Relaxed structures: I-42d AgGaSe2(101) on F-43m CdTe(110)

3 cells of AgGaSe2(101) on 4 of CdTe(110), with [13-1] along [1-1-1]; the film is strained by +4.6% and +2.9% in the plane and −3.8% along its normal. The learned potential PET-MAD placed the film on the substrate, for up to three pairs of terminations. DFT then relaxed up to 6 Å on each side of the interface, with the rest of the substrate held and the rest of the film rigid, and the same atoms of each slab alone.

The interface (30 Ag, 40 Cd, 30 Ga, 60 Se and 40 Te atoms), relaxed in r2SCAN+rVV10:
200
Lattice="9.2304 6.5269 0 -9.2304 6.5269 0 0 0 60.48" pbc="T T F"
Te -4.618 5.041 6.873
Te -0.002 5.041 6.873
Te 4.613 5.041 6.873
Te -0.002 11.568 6.873
Cd -2.311 3.733 7.679
Cd 2.304 3.733 7.679
Cd -2.311 10.26 7.679
Cd 2.304 10.26 7.679
Cd -4.616 6.459 9.293
Cd -0.001 6.459 9.293
Cd 4.614 6.459 9.293
Cd -0.001 12.986 9.293
Te -6.926 8.105 9.421
Te -2.31 8.105 9.421
Te 2.305 8.105 9.421
Te 6.92 8.105 9.421
Cd -2.308 3.264 11.683
Cd 2.308 3.264 11.683
Te -4.615 4.895 11.683
Te 0 4.895 11.683
Te 4.615 4.895 11.683
Cd -2.308 9.79 11.683
Cd 2.308 9.79 11.683
Te 0 11.422 11.683
Cd 0 0 13.991
Te -2.308 1.632 13.991
Te 2.308 1.632 13.991
Cd -4.615 6.527 13.991
Cd 0 6.527 13.991
Cd 4.615 6.527 13.991
Te -2.308 8.159 13.991
Te 2.308 8.159 13.991
Cd -2.308 3.264 16.299
Cd 2.308 3.264 16.299
Te -4.615 4.895 16.299
Te 0 4.895 16.299
Te 4.615 4.895 16.299
Cd -2.308 9.79 16.299
Cd 2.308 9.79 16.299
Te 0 11.422 16.299
Cd 0 0 18.606
Te -2.308 1.632 18.606
Te 2.308 1.632 18.606
Cd -4.615 6.527 18.606
Cd 0 6.527 18.606
Cd 4.615 6.527 18.606
Te -2.308 8.159 18.606
Te 2.308 8.159 18.606
Cd -2.308 3.264 20.914
Cd 2.308 3.264 20.914
Te -4.615 4.895 20.914
Te 0 4.895 20.914
Te 4.615 4.895 20.914
Cd -2.308 9.79 20.914
Cd 2.308 9.79 20.914
Te 0 11.422 20.914
Cd 0 0 23.222
Te -2.308 1.632 23.222
Te 2.308 1.632 23.222
Cd -4.615 6.527 23.222
Cd 0 6.527 23.222
Cd 4.615 6.527 23.222
Te -2.308 8.159 23.222
Te 2.308 8.159 23.222
Te 4.641 4.77 25.399
Cd 2.236 3.325 25.469
Te -0.101 4.867 25.481
Te 0.061 11.406 25.518
Cd -2.389 3.204 25.57
Te -4.626 4.968 25.637
Cd 2.353 9.717 25.586
Cd -2.227 9.754 25.561
Cd -4.597 7.08 27.506
Cd 0.088 0.187 27.623
Cd 4.584 6.468 27.593
Cd -0.091 6.583 27.699
Te 6.822 8.107 27.849
Te 2.248 1.919 27.898
Te 2.302 8.085 27.867
Te -2.178 8.451 28.068
Se -1.199 4.755 29.615
Se 1.433 11.213 29.562
Se 4.74 4.618 29.721
Ag 2.667 6.043 29.968
Ag -3.293 6.078 30.004
Ag -3.297 3.024 30.18
Ag -0.481 9.463 30.281
Ag -0.568 12.446 30.271
Ag 2.653 3.09 30.408
Se -5.156 7.223 31.249
Se 0.951 7.288 31.388
Se 7.034 7.298 31.514
Ga -6.699 5.296 31.622
Ga -0.454 5.327 31.803
Ga 5.612 5.295 31.833
Se 3.977 9.834 32.084
Se 0.884 3.298 32.33
Se -2.22 9.823 32.321
Ga -0.378 1.323 33.049
Ga -3.501 7.836 32.989
Ga 2.683 7.92 32.977
Se -8.09 5.982 33.528
Se -2.015 5.962 33.567
Se 4.115 6.025 33.603
Ag -3.592 3.857 34.065
Ag -0.411 10.441 34.136
Ag 2.665 3.893 34.154
Se -1.759 2.026 34.891
Se -4.836 8.553 34.891
Se 1.318 8.553 34.891
Ag -6.442 6.544 35.587
Ag -0.288 6.544 35.587
Ag 5.866 6.544 35.587
Se -5.018 4.404 36.275
Se 1.136 4.404 36.275
Se -1.941 10.931 36.275
Ga -0.376 2.54 36.809
Ga -3.453 9.066 36.809
Ga 2.701 9.066 36.809
Se -8.333 7.05 37.411
Se -2.179 7.05 37.411
Se 3.974 7.05 37.411
Ga -3.449 5.038 38.024
Ga 2.705 5.038 38.024
Ga -0.372 11.565 38.024
Se -1.941 3.17 38.56
Se 4.213 3.17 38.56
Se 1.136 9.697 38.56
Ag -6.452 7.558 39.24
Ag -0.298 7.558 39.24
Ag 5.855 7.558 39.24
Se -4.836 5.555 39.94
Se 1.318 5.555 39.94
Se 7.472 5.555 39.94
Ag -0.288 3.546 40.636
Ag -3.365 10.073 40.636
Ag 2.789 10.073 40.636
Se 1.136 1.406 41.324
Se -1.941 7.933 41.324
Se 4.213 7.933 41.324
Ga -3.453 6.069 41.858
Ga 2.701 6.069 41.858
Ga -0.376 12.595 41.858
Se -2.179 4.052 42.46
Se 3.974 4.052 42.46
Se 0.898 10.579 42.46
Ga 2.705 2.041 43.073
Ga -0.372 8.568 43.073
Ga 5.781 8.568 43.073
Se -5.018 6.699 43.609
Se 1.136 6.699 43.609
Se 7.29 6.699 43.609
Ag -0.298 4.56 44.289
Ag 5.855 4.56 44.289
Ag 2.778 11.087 44.289
Se 1.318 2.557 44.989
Se -1.759 9.084 44.989
Se 4.395 9.084 44.989
Ag -0.288 0.548 45.685
Ag -3.365 7.075 45.685
Ag 2.789 7.075 45.685
Se -1.941 4.935 46.373
Se 4.213 4.935 46.373
Se 1.136 11.462 46.373
Ga -3.453 3.071 46.907
Ga 2.701 3.071 46.907
Ga -0.376 9.598 46.907
Se -5.256 7.581 47.509
Se 0.898 7.581 47.509
Se 7.051 7.581 47.509
Ga -6.526 5.57 48.122
Ga -0.372 5.57 48.122
Ga 5.781 5.57 48.122
Se -5.018 3.701 48.658
Se 1.136 3.701 48.658
Se -1.941 10.228 48.658
Ag -0.319 1.589 49.359
Ag -3.396 8.116 49.359
Ag 2.758 8.116 49.359
Se -7.886 6.153 50.028
Se -1.733 6.153 50.028
Se 4.421 6.153 50.028
Ag -3.512 4.329 50.802
Ag 2.641 4.329 50.802
Ag -0.436 10.855 50.802
Se -2.03 2.153 51.356
Se -5.107 8.68 51.356
Se 1.047 8.68 51.356
Ga -6.54 6.696 51.982
Ga -0.387 6.696 51.982
Ga 5.767 6.696 51.982
Ga -0.001 2.622 52.503
Ga -3.078 9.149 52.503
Ga 3.076 9.149 52.503
Se -5.226 4.803 52.786
Se 0.928 4.803 52.786
Se -2.149 11.33 52.786
Se 1.12 0.91 53.624
Se -1.956 7.437 53.624
Se 4.197 7.437 53.624

The strained slab of I-42d AgGaSe2(101) alone (30 Ag, 30 Ga and 60 Se atoms), relaxed in r2SCAN+rVV10:
120
Lattice="9.2304 6.5269 0 -9.2304 6.5269 0 0 0 38.4" pbc="T T F"
Se -1.44 4.713 7.197
Se 4.713 4.713 7.196
Se 1.637 11.239 7.196
Ag -3.41 6.092 7.709
Ag 2.744 6.091 7.709
Ag -0.333 12.619 7.709
Ag -3.146 3.317 8.563
Ag 3.007 3.317 8.562
Ag -0.07 9.845 8.563
Se -5.199 7.324 8.89
Se 0.955 7.324 8.89
Se 7.109 7.324 8.889
Ga -6.682 5.354 9.279
Ga -0.528 5.354 9.279
Ga 5.625 5.354 9.279
Se 0.817 3.367 9.937
Se -2.26 9.894 9.937
Se 3.894 9.894 9.937
Ga -0.43 1.353 10.58
Ga -3.507 7.88 10.58
Ga 2.647 7.88 10.58
Se -8.133 6.05 11.134
Se -1.979 6.05 11.134
Se 4.175 6.05 11.134
Ag -3.466 3.935 11.724
Ag 2.688 3.935 11.724
Ag -0.389 10.462 11.723
Se -1.781 2.009 12.482
Se -4.857 8.535 12.482
Se 1.296 8.535 12.482
Ag -6.464 6.527 13.178
Ag -0.31 6.527 13.178
Ag 5.844 6.527 13.178
Se -5.04 4.387 13.865
Se 1.114 4.387 13.865
Se -1.963 10.914 13.865
Ga -0.397 2.522 14.4
Ga -3.474 9.049 14.4
Ga 2.679 9.049 14.4
Se -8.355 7.033 15.001
Se -2.201 7.033 15.001
Se 3.953 7.033 15.001
Ga -3.471 5.021 15.614
Ga 2.683 5.021 15.614
Ga -0.394 11.548 15.614
Se -1.963 3.152 16.151
Se 4.191 3.152 16.151
Se 1.114 9.679 16.151
Ag -6.474 7.54 16.83
Ag -0.32 7.54 16.83
Ag 5.833 7.54 16.83
Se -4.858 5.537 17.531
Se 1.296 5.537 17.531
Se 7.45 5.537 17.531
Ag -0.31 3.529 18.226
Ag -3.387 10.056 18.226
Ag 2.767 10.056 18.226
Se 1.114 1.389 18.914
Se -1.963 7.916 18.914
Se 4.191 7.916 18.914
Ga -3.474 6.051 19.449
Ga 2.679 6.051 19.449
Ga -0.398 12.578 19.449
Se -2.201 4.035 20.05
Se 3.953 4.035 20.05
Se 0.876 10.562 20.05
Ga 2.683 2.023 20.663
Ga -0.394 8.55 20.663
Ga 5.76 8.55 20.663
Se -5.04 6.681 21.2
Se 1.114 6.681 21.2
Se 7.268 6.681 21.2
Ag -0.32 4.543 21.879
Ag 5.833 4.543 21.879
Ag 2.757 11.069 21.879
Se 1.296 2.54 22.58
Se -1.781 9.066 22.58
Se 4.373 9.066 22.58
Ag -0.31 0.531 23.275
Ag -3.387 7.058 23.275
Ag 2.767 7.058 23.275
Se -1.963 4.918 23.963
Se 4.191 4.918 23.963
Se 1.114 11.445 23.963
Ga -3.474 3.053 24.497
Ga 2.679 3.053 24.497
Ga -0.398 9.58 24.497
Se -5.278 7.564 25.099
Se 0.876 7.564 25.099
Se 7.029 7.564 25.099
Ga -6.548 5.552 25.712
Ga -0.394 5.552 25.712
Ga 5.76 5.552 25.712
Se -5.04 3.683 26.248
Se 1.114 3.683 26.248
Se -1.963 10.21 26.248
Ag -0.341 1.572 26.95
Ag -3.418 8.099 26.95
Ag 2.736 8.099 26.95
Se -7.908 6.136 27.618
Se -1.755 6.136 27.618
Se 4.399 6.136 27.618
Ag -3.534 4.311 28.392
Ag 2.62 4.311 28.392
Ag -0.457 10.838 28.392
Se -2.052 2.136 28.947
Se -5.129 8.663 28.947
Se 1.025 8.663 28.947
Ga -6.562 6.678 29.573
Ga -0.408 6.678 29.573
Ga 5.745 6.678 29.573
Ga -0.023 2.605 30.094
Ga -3.1 9.132 30.094
Ga 3.054 9.132 30.094
Se -5.248 4.786 30.377
Se 0.906 4.786 30.377
Se -2.171 11.313 30.377
Se 1.099 0.893 31.215
Se -1.978 7.42 31.215
Se 4.175 7.42 31.215

The interface (30 Ag, 40 Cd, 30 Ga, 60 Se and 40 Te atoms), relaxed in r2SCAN+rVV10:
200
Lattice="9.2304 6.5269 0 -9.2304 6.5269 0 0 0 60.48" pbc="T T F"
Te -4.618 5.041 6.908
Te -0.002 5.041 6.908
Te 4.613 5.041 6.908
Te -0.002 11.568 6.908
Cd -2.311 3.733 7.714
Cd 2.304 3.733 7.714
Cd -2.311 10.26 7.714
Cd 2.304 10.26 7.714
Cd -4.616 6.459 9.328
Cd -0.001 6.459 9.328
Cd 4.614 6.459 9.328
Cd -0.001 12.986 9.328
Te -6.926 8.105 9.456
Te -2.31 8.105 9.456
Te 2.305 8.105 9.456
Te 6.92 8.105 9.456
Cd -2.308 3.264 11.718
Cd 2.308 3.264 11.718
Te -4.615 4.895 11.718
Te 0 4.895 11.718
Te 4.615 4.895 11.718
Cd -2.308 9.79 11.718
Cd 2.308 9.79 11.718
Te 0 11.422 11.718
Cd 0 0 14.026
Te -2.308 1.632 14.026
Te 2.308 1.632 14.026
Cd -4.615 6.527 14.026
Cd 0 6.527 14.026
Cd 4.615 6.527 14.026
Te -2.308 8.159 14.026
Te 2.308 8.159 14.026
Cd -2.308 3.264 16.333
Cd 2.308 3.264 16.333
Te -4.615 4.895 16.333
Te 0 4.895 16.333
Te 4.615 4.895 16.333
Cd -2.308 9.79 16.333
Cd 2.308 9.79 16.333
Te 0 11.422 16.333
Cd 0 0 18.641
Te -2.308 1.632 18.641
Te 2.308 1.632 18.641
Cd -4.615 6.527 18.641
Cd 0 6.527 18.641
Cd 4.615 6.527 18.641
Te -2.308 8.159 18.641
Te 2.308 8.159 18.641
Cd -2.308 3.264 20.949
Cd 2.308 3.264 20.949
Te -4.615 4.895 20.949
Te 0 4.895 20.949
Te 4.615 4.895 20.949
Cd -2.308 9.79 20.949
Cd 2.308 9.79 20.949
Te 0 11.422 20.949
Cd 0 0 23.256
Te -2.308 1.632 23.256
Te 2.308 1.632 23.256
Cd -4.615 6.527 23.256
Cd 0 6.527 23.256
Cd 4.615 6.527 23.256
Te -2.308 8.159 23.256
Te 2.308 8.159 23.256
Te -4.58 4.582 25.298
Cd -2.052 3.294 25.535
Cd 2.341 3.323 25.542
Cd 2.188 9.796 25.508
Cd -2.424 9.861 25.527
Te -0.062 11.424 25.57
Te 0.088 5.053 25.678
Te 4.629 5.094 25.725
Cd -4.968 6.11 27.547
Te -2.677 7.864 27.504
Cd 0.3 0.222 27.626
Te 2.057 8.106 27.776
Te -6.628 8.248 27.785
Te -2.021 1.795 27.982
Cd 4.748 6.748 28.032
Cd -0.324 6.48 28.358
Se -4.684 4.215 29.502
Se 0.976 4.357 29.506
Se -1.824 10.959 29.467
Ga -2.99 8.927 29.934
Ga 2.818 9.098 30.067
Ga -0.549 2.515 30.157
Se 4.075 6.925 30.647
Se -8.448 6.989 30.565
Se -1.887 6.893 30.851
Ga 2.746 4.889 31.128
Ga -0.43 11.547 31.278
Ga -3.346 5.002 31.351
Se -4.931 9.502 31.438
Se 1.26 9.75 31.782
Se -1.952 3.091 32.001
Ag -6.492 7.54 32.324
Ag 5.939 7.378 32.493
Ag -0.011 7.601 32.613
Se 1.488 5.496 33.131
Se -4.792 5.622 33.173
Se 7.498 5.409 33.257
Ag -3.528 9.926 33.667
Ag -0.15 3.611 33.922
Ag 2.906 10.122 33.896
Se 1.223 1.448 34.534
Se -1.854 7.975 34.534
Se 4.3 7.975 34.534
Ga -3.366 6.11 35.069
Ga 2.788 6.11 35.069
Ga -0.289 12.637 35.069
Se -2.092 4.094 35.671
Se 4.061 4.094 35.671
Se 0.985 10.62 35.671
Ga 2.792 2.082 36.284
Ga -0.285 8.609 36.284
Ga 5.868 8.609 36.284
Se -4.931 6.74 36.82
Se 1.223 6.74 36.82
Se 7.377 6.74 36.82
Ag -6.365 4.601 37.5
Ag -0.211 4.601 37.5
Ag 5.942 4.601 37.5
Se 1.405 2.598 38.2
Se -1.672 9.125 38.2
Se 4.482 9.125 38.2
Ag -0.201 0.59 38.896
Ag -3.278 7.117 38.896
Ag 2.876 7.117 38.896
Se -1.854 4.977 39.583
Se 4.3 4.977 39.583
Se 1.223 11.504 39.583
Ga -3.366 3.112 40.118
Ga 2.788 3.112 40.118
Ga -0.289 9.639 40.118
Se -5.169 7.623 40.72
Se 0.985 7.623 40.72
Se 7.138 7.623 40.72
Ga -6.439 5.611 41.333
Ga -0.285 5.611 41.333
Ga 5.868 5.611 41.333
Se -4.931 3.742 41.869
Se 1.223 3.742 41.869
Se -1.854 10.269 41.869
Ag -0.211 1.603 42.549
Ag -3.288 8.13 42.549
Ag 2.865 8.13 42.549
Se -7.826 6.127 43.249
Se -1.672 6.127 43.249
Se 4.482 6.127 43.249
Ag -3.278 4.119 43.945
Ag 2.876 4.119 43.945
Ag -0.201 10.646 43.945
Se -1.854 1.979 44.632
Se -4.931 8.506 44.632
Se 1.223 8.506 44.632
Ga -6.442 6.641 45.167
Ga -0.289 6.641 45.167
Ga 5.865 6.641 45.167
Se -5.169 4.625 45.769
Se 0.985 4.625 45.769
Se -2.092 11.152 45.769
Ga -0.285 2.613 46.382
Ga -3.362 9.14 46.382
Ga 2.792 9.14 46.382
Se -8.008 7.271 46.918
Se -1.854 7.271 46.918
Se 4.3 7.271 46.918
Ag -3.288 5.132 47.598
Ag 2.865 5.132 47.598
Ag -0.211 11.659 47.598
Se -1.672 3.13 48.298
Se -4.749 9.656 48.298
Se 1.405 9.656 48.298
Ag -6.355 7.648 48.994
Ag -0.201 7.648 48.994
Ag 5.952 7.648 48.994
Se -4.918 5.557 49.668
Se 1.236 5.557 49.668
Se 7.389 5.557 49.668
Ga -0.305 3.733 50.206
Ga -3.382 10.26 50.206
Ga 2.772 10.26 50.206
Se 0.965 1.71 50.786
Se -2.112 8.237 50.786
Se 4.041 8.237 50.786
Ga -3.45 6.273 51.505
Ga 2.704 6.273 51.505
Ga 8.857 6.273 51.505
Se -1.988 4.283 51.909
Se 4.165 4.283 51.909
Se 1.089 10.81 51.909
Ag -6.099 8.276 52.202
Ag 0.055 8.276 52.202
Ag 6.209 8.276 52.202
Ag -6.319 5.496 53.064
Ag -0.165 5.496 53.064
Ag 5.989 5.496 53.064
Se -4.376 6.914 53.589
Se 1.777 6.914 53.589
Se 7.931 6.914 53.589

The strained slab of I-42d AgGaSe2(101) alone (30 Ag, 30 Ga and 60 Se atoms), relaxed in r2SCAN+rVV10:
120
Lattice="9.2304 6.5269 0 -9.2304 6.5269 0 0 0 38.4" pbc="T T F"
Se -4.957 4.216 7.204
Se 1.196 4.216 7.204
Se -1.88 10.742 7.204
Se -8.237 6.867 8.028
Se -2.084 6.867 8.029
Se 4.07 6.867 8.029
Ga 0.064 2.515 8.327
Ga -3.012 9.042 8.328
Ga 3.141 9.042 8.327
Ga -3.395 4.979 8.834
Ga 2.758 4.979 8.834
Ga -0.318 11.506 8.834
Se -1.978 2.973 9.432
Se 4.176 2.973 9.432
Se 1.1 9.5 9.433
Ag -6.531 7.31 10
Ag -0.377 7.311 10
Ag 5.777 7.31 10.001
Se -4.733 5.512 10.787
Se 1.421 5.512 10.787
Se 7.575 5.511 10.787
Ag -0.264 3.536 11.398
Ag -3.341 10.063 11.398
Ag 2.813 10.063 11.399
Se 1.219 1.438 12.155
Se -1.858 7.965 12.155
Se 4.296 7.965 12.155
Ga -3.369 6.101 12.689
Ga 2.784 6.101 12.689
Ga -0.293 12.628 12.689
Se -2.096 4.084 13.291
Se 4.058 4.084 13.291
Se 0.981 10.611 13.291
Ga 2.788 2.073 13.904
Ga -0.289 8.6 13.904
Ga 5.864 8.6 13.904
Se -4.935 6.731 14.44
Se 1.219 6.731 14.44
Se 7.373 6.731 14.44
Ag -6.369 4.592 15.12
Ag -0.215 4.592 15.12
Ag 5.938 4.592 15.12
Se 1.401 2.589 15.82
Se -1.676 9.116 15.82
Se 4.478 9.116 15.82
Ag -0.205 0.58 16.516
Ag -3.282 7.107 16.516
Ag 2.872 7.107 16.516
Se -1.858 4.968 17.204
Se 4.296 4.968 17.204
Se 1.219 11.495 17.204
Ga -3.369 3.103 17.738
Ga 2.784 3.103 17.738
Ga -0.293 9.63 17.738
Se -5.173 7.613 18.34
Se 0.981 7.613 18.34
Se 7.134 7.613 18.34
Ga -6.443 5.602 18.953
Ga -0.289 5.602 18.953
Ga 5.864 5.602 18.953
Se -4.935 3.733 19.489
Se 1.219 3.733 19.489
Se -1.858 10.26 19.489
Ag -0.215 1.594 20.169
Ag -3.292 8.121 20.169
Ag 2.861 8.121 20.169
Se -7.83 6.118 20.869
Se -1.676 6.118 20.869
Se 4.478 6.118 20.869
Ag -3.282 4.109 21.565
Ag 2.872 4.109 21.565
Ag -0.205 10.636 21.565
Se -1.858 1.97 22.253
Se -4.935 8.497 22.253
Se 1.219 8.497 22.253
Ga -6.446 6.632 22.787
Ga -0.293 6.632 22.787
Ga 5.861 6.632 22.787
Se -5.173 4.615 23.389
Se 0.981 4.615 23.389
Se -2.096 11.142 23.389
Ga -0.289 2.604 24.002
Ga -3.366 9.131 24.002
Ga 2.788 9.131 24.002
Se -8.011 7.262 24.538
Se -1.858 7.262 24.538
Se 4.296 7.262 24.538
Ag -3.292 5.123 25.218
Ag 2.861 5.123 25.218
Ag -0.215 11.65 25.218
Se -1.676 3.12 25.918
Se -4.753 9.647 25.918
Se 1.401 9.647 25.918
Ag -6.359 7.638 26.614
Ag -0.205 7.638 26.614
Ag 5.949 7.638 26.614
Se -4.922 5.547 27.289
Se 1.232 5.547 27.289
Se 7.385 5.547 27.289
Ga -0.309 3.724 27.826
Ga -3.386 10.251 27.826
Ga 2.768 10.251 27.826
Se 0.961 1.701 28.406
Se -2.116 8.228 28.406
Se 4.038 8.228 28.406
Ga -3.454 6.264 29.125
Ga 2.7 6.264 29.125
Ga 8.853 6.264 29.125
Se -1.992 4.274 29.529
Se 4.162 4.274 29.529
Se 1.085 10.801 29.529
Ag -6.103 8.267 29.822
Ag 0.051 8.267 29.822
Ag 6.205 8.267 29.822
Ag -6.323 5.487 30.685
Ag -0.169 5.487 30.685
Ag 5.985 5.487 30.685
Se -4.38 6.905 31.209
Se 1.773 6.905 31.209
Se 7.927 6.905 31.209
